Relaxed surfaces of Ca3PbO (Pm-3m)

Miller indices refer to the conventional cell with roughly a = 4.8 Å. A slab's termination, or an adsorbate's site, needn't be the most stable one. Unless it was free, the lattice is the bulk crystal's, which may come from another functional.

A (110) slab (15 Ca, 5 O and 5 Pb atoms), relaxed in r2SCAN:
25
Lattice="4.8368 0 0 0 6.8402 0 0 0 32.1205" pbc="T T F"
Ca 2.418 2.017 7.892
Ca 0 6.757 9.219
O 2.418 0.203 9.267
Pb 0 3.361 9.251
Ca 2.418 5.047 10.717
Ca 2.418 1.61 11.084
Ca 0 3.415 12.644
Pb 0 6.772 12.634
O 2.418 3.39 12.667
Ca 2.418 5.116 14.307
Ca 2.418 1.702 14.387
Pb 0 3.378 16.06
Ca 0 6.781 16.06
O 2.418 6.815 16.06
Ca 2.418 1.702 17.733
Ca 2.418 5.116 17.814
Ca 0 3.415 19.476
O 2.418 3.39 19.453
Pb 0 6.772 19.487
Ca 2.418 1.61 21.036
Ca 2.418 5.047 21.404
O 2.418 0.203 22.853
Pb 0 3.361 22.869
Ca 0 6.757 22.901
Ca 2.418 2.017 24.229

A (211) slab (18 Ca, 6 O and 6 Pb atoms), relaxed in r2SCAN:
30
Lattice="6.8402 0 0 0 8.3775 0 0 0 26.8676" pbc="T T F"
Ca 1.015 0.05 7.545
Pb 0.093 2.903 8.459
Ca 3.607 2.613 8.601
O 0.125 6.989 8.803
Ca 5.242 5.692 9.293
Ca 1.674 5.566 9.557
O 3.509 4.167 10.379
Pb 3.373 8.338 10.393
Ca 6.735 0.037 10.529
Ca 1.783 2.759 11.469
Ca 5.242 2.904 11.487
Ca 3.503 5.612 12.379
O 0.019 1.419 12.506
Pb 0.037 5.591 12.5
Ca 1.683 8.321 13.413
Ca 5.103 0.056 13.454
Pb 3.457 2.786 14.368
O 3.439 6.958 14.362
Ca 0.083 2.765 14.488
Ca 1.821 5.474 15.381
Ca 5.203 5.619 15.399
Ca 3.315 8.341 16.339
Pb 6.793 0.039 16.474
O 0.089 4.211 16.489
Ca 5.094 2.811 17.311
Ca 1.822 2.686 17.574
O 3.545 1.389 18.064
Ca 0.187 5.764 18.267
Pb 3.513 5.475 18.408
Ca 4.435 8.328 19.322

A (100) slab (9 Ca, 3 O and 3 Pb atoms), relaxed in r2SCAN with the first 5 atoms held:
15
Lattice="4.8368 0 0 0 4.8368 0 0 0 27.1119" pbc="T T F"
Pb 0 0 12.347
Ca 2.418 2.418 12.347
Ca 2.418 0 14.765
Ca 0 2.418 14.765
O 2.418 2.418 14.765
Ca 2.418 2.418 7.361
Pb 0 0 7.611
Ca 2.418 0 9.907
Ca 0 2.418 9.907
O 2.418 2.418 9.955
Pb 0 0 17.226
Ca 2.418 2.418 17.184
O 2.418 2.418 19.483
Ca 2.418 0 19.626
Ca 0 2.418 19.626

A (210) slab (36 Ca, 12 O and 12 Pb atoms), relaxed in r2SCAN:
60
Lattice="9.6735 0 0 0 10.8153 0 0 0 27.9984" pbc="T T F"
Pb 9.621 6.544 7.647
Ca 2.427 1.041 7.806
Ca 9.227 9.735 8.188
Ca 7.534 4.134 8.522
Ca 2.2 4.466 8.618
O 2.65 9.924 8.717
Ca 5 9.888 8.687
O 7.187 9.62 8.891
Pb 4.824 2.321 9.513
Ca 2.251 7.801 9.509
Pb 0.081 2.123 9.676
Ca 7.35 7.555 9.724
Ca 7.353 0.116 10.68
O 2.426 5.417 10.737
Ca 4.836 5.387 10.785
O 7.252 5.365 10.77
Ca 0.003 5.452 10.831
Ca 2.357 10.785 10.835
Ca 2.428 3.248 11.816
Ca 7.26 3.263 11.846
Pb 4.834 8.633 11.779
Pb 0.005 8.683 11.917
O 2.43 1.094 12.95
Ca 4.85 1.082 12.894
O 7.263 1.111 12.917
Ca 2.423 6.533 12.873
Ca 7.26 6.474 12.938
Ca 0.003 1.096 12.955
Ca 7.26 9.73 13.93
Pb 0.004 4.324 14.018
Pb 4.841 4.328 13.98
Ca 2.423 9.738 14.068
Ca 4.84 7.556 15.043
O 7.267 7.558 15.049
Ca 7.26 2.119 15.125
Ca 2.424 2.178 15.061
O 2.426 7.542 15.081
Ca 0.013 7.57 15.105
Pb 4.842 10.785 16.082
Pb 9.67 0.019 16.219
Ca 2.423 5.39 16.152
Ca 7.265 5.404 16.182
Ca 4.84 3.2 17.168
Ca 0 3.265 17.213
O 2.416 3.287 17.228
Ca 7.194 8.683 17.163
O 7.263 3.235 17.261
Ca 2.517 8.536 17.318
Ca 2.513 1.097 18.275
Pb 4.918 6.53 18.323
Ca 7.087 0.851 18.489
Pb 9.661 6.331 18.485
O 2.351 9.848 19.107
O 7.487 9.543 19.281
Ca 0.164 9.579 19.312
Ca 7.037 4.186 19.38
Ca 2.697 4.518 19.476
Ca 4.39 9.733 19.81
Ca 7.264 7.611 20.192
Pb 4.784 2.108 20.352

A (310) slab (42 Ca, 14 O and 14 Pb atoms), relaxed in r2SCAN:
70
Lattice="9.6735 0 0 0 15.2952 0 0 0 25.7266" pbc="T T F"
Ca 2.418 12.652 7.571
Ca 2.418 5.239 7.832
O 2.418 3.134 8.427
Ca 5.049 3.145 8.35
Ca 9.461 3.145 8.35
Pb 0.003 10.805 8.421
Pb 4.833 10.805 8.421
O 7.255 2.809 8.55
Ca 7.255 8.429 8.834
Ca 2.418 0.854 9.003
Ca 2.418 8.625 8.976
Ca 7.255 0.677 9.146
Pb 0.031 6.134 9.743
Pb 4.806 6.134 9.743
Ca 4.88 13.732 9.842
Ca 9.631 13.732 9.842
O 2.418 13.812 9.75
O 7.255 13.864 10.034
Ca 7.255 11.534 10.432
Ca 7.255 3.895 10.558
Ca 2.418 3.744 10.674
Ca 2.418 11.519 10.666
Pb 0.009 1.515 11.341
Pb 4.828 1.515 11.341
O 7.255 9.149 11.29
O 2.418 9.166 11.292
Ca 4.868 9.179 11.268
Ca 9.642 9.179 11.268
Ca 2.418 6.885 12.038
Ca 7.255 6.905 11.987
Ca 2.418 14.559 12.122
Ca 7.255 14.547 12.175
O 7.255 4.614 12.831
Ca 0 4.589 12.863
O 2.418 4.564 12.896
Ca 4.837 4.589 12.863
Pb 0 12.236 12.863
Pb 4.837 12.236 12.863
Ca 2.418 9.925 13.551
Ca 7.255 9.913 13.604
Ca 2.418 2.272 13.739
Ca 7.255 2.292 13.688
O 2.418 0.028 14.436
O 7.255 0.012 14.434
Pb 4.845 7.662 14.385
Pb 9.665 7.662 14.385
Ca 0.032 15.293 14.459
Ca 4.805 15.293 14.459
Ca 7.255 5.433 15.053
Ca 7.255 12.953 15.06
Ca 2.418 5.282 15.169
Ca 2.418 12.938 15.294
O 2.418 10.608 15.693
Ca 0.043 10.74 15.885
Ca 4.794 10.74 15.885
Pb 4.867 3.043 15.984
Pb 9.643 3.043 15.984
O 7.255 10.661 15.976
Ca 2.418 8.5 16.58
Ca 7.255 8.323 16.724
Ca 7.255 0.552 16.75
Ca 2.418 0.748 16.893
O 2.418 6.368 17.177
O 7.255 6.044 17.299
Pb 4.84 13.668 17.305
Pb 9.67 13.668 17.305
Ca 0.212 6.032 17.376
Ca 4.624 6.032 17.376
Ca 7.255 3.938 17.895
Ca 7.255 11.82 18.155

A (100) slab (18 Ca, 6 O and 6 Pb atoms), relaxed in r2SCAN:
30
Lattice="4.8368 0 0 0 9.6735 0 0 0 29.5303" pbc="T T F"
Ca 0 6.862 7.688
O 2.418 7.35 7.686
Ca 2.418 9.461 7.709
Pb 0 0.082 9.783
Ca 2.418 2.724 9.9
Ca 2.418 7.009 9.942
Pb 0 4.851 10.131
Ca 2.418 0.042 12.225
Ca 0 2.461 12.323
O 2.418 2.462 12.323
Ca 0 7.301 12.365
O 2.418 7.302 12.39
Ca 2.418 4.879 12.463
Pb 0 0.047 14.683
Ca 2.418 2.461 14.755
Pb 0 4.884 14.848
Ca 2.418 7.298 14.775
Ca 2.418 0.042 17.068
O 2.418 2.465 17.141
Ca 0 2.464 17.165
Ca 0 7.298 17.207
O 2.418 7.299 17.207
Ca 2.418 4.878 17.305
Pb 0 0.015 19.399
Ca 2.418 2.172 19.589
Ca 2.418 7.561 19.63
Pb 0 4.919 19.747
Ca 0 2.025 21.843
O 2.418 2.513 21.844
Ca 2.418 4.625 21.821

A (311) slab (48 Ca, 16 O and 16 Pb atoms), relaxed in r2SCAN:
80
Lattice="11.8476 0 0 -3.9492 13.098 0 0 0 26.6867" pbc="T T F"
O 5.393 12.343 7.664
Pb 2.33 0.701 8.115
Ca 0.761 3.84 8.179
Ca -1.198 10.317 8.194
Pb 0.152 7.192 8.278
Ca 7.303 12.927 8.371
Ca 7.989 0.619 8.498
Ca 6.936 3.696 8.458
Ca 5.839 7.298 8.463
Ca 5.02 10.453 8.493
O 6.047 1.831 9.21
O 4.041 8.357 9.186
Ca 9.194 6.337 9.54
Pb 9.847 3.006 9.642
Pb 7.878 9.481 9.63
Ca 3.945 2.903 9.672
Ca 2.894 6.307 9.657
Ca 1.95 9.433 9.706
Ca 0.931 12.876 9.718
O 1.994 4.168 10.338
O -0.024 10.718 10.31
Ca 0.982 2.022 11.08
Pb 5.942 5.367 11.094
Ca -2.034 11.947 11.063
Ca 0.057 5.362 11.185
Ca -0.954 8.658 11.176
Pb 3.83 11.869 11.213
Ca 6.831 2.013 11.348
Ca 4.807 8.645 11.338
O -1.973 6.552 11.859
O 0.095 0.024 11.991
Ca 9.916 1.127 12.414
Ca 6.899 11.081 12.41
Ca 8.886 4.458 12.502
Ca 7.879 7.743 12.49
Ca 2.998 4.447 12.59
Ca 0.955 11.04 12.615
Pb 3.948 1.204 12.685
Pb 1.968 7.728 12.691
O 5.915 8.923 13.337
O 7.907 2.389 13.35
Pb 0.007 3.583 13.995
Pb -1.973 10.108 14.001
Ca 1.02 0.272 14.072
Ca -1.023 6.865 14.097
Ca 5.943 3.569 14.197
Ca 4.936 6.854 14.184
Ca 6.924 0.231 14.277
Ca 3.906 10.185 14.272
O 1.88 11.288 14.696
O 3.947 4.76 14.827
Ca 9.016 2.667 15.348
Ca 6.991 9.299 15.339
Ca 2.929 2.654 15.511
Ca 1.917 5.95 15.501
Pb 6.043 12.541 15.474
Pb 7.88 5.945 15.592
Ca 0.993 9.29 15.606
Ca 0.06 12.462 15.623
O -0.019 7.144 16.348
O 1.999 0.593 16.377
Ca 0.025 1.879 16.98
Ca -0.919 5.005 17.03
Pb 3.976 8.306 17.044
Ca -1.97 8.409 17.014
Ca -2.906 11.534 16.969
Pb 5.944 1.831 17.057
Ca 4.628 4.975 17.147
O 9.781 2.955 17.5
O 7.775 9.481 17.477
Ca 8.802 0.859 18.194
Ca 7.984 4.014 18.224
Ca 6.886 7.616 18.229
Ca 5.833 10.693 18.189
Ca 2.57 11.483 18.315
Pb 1.823 4.12 18.409
Ca 3.172 0.994 18.492
Ca 1.214 7.472 18.507
Pb -0.355 10.611 18.572
O 4.48 12.066 19.023
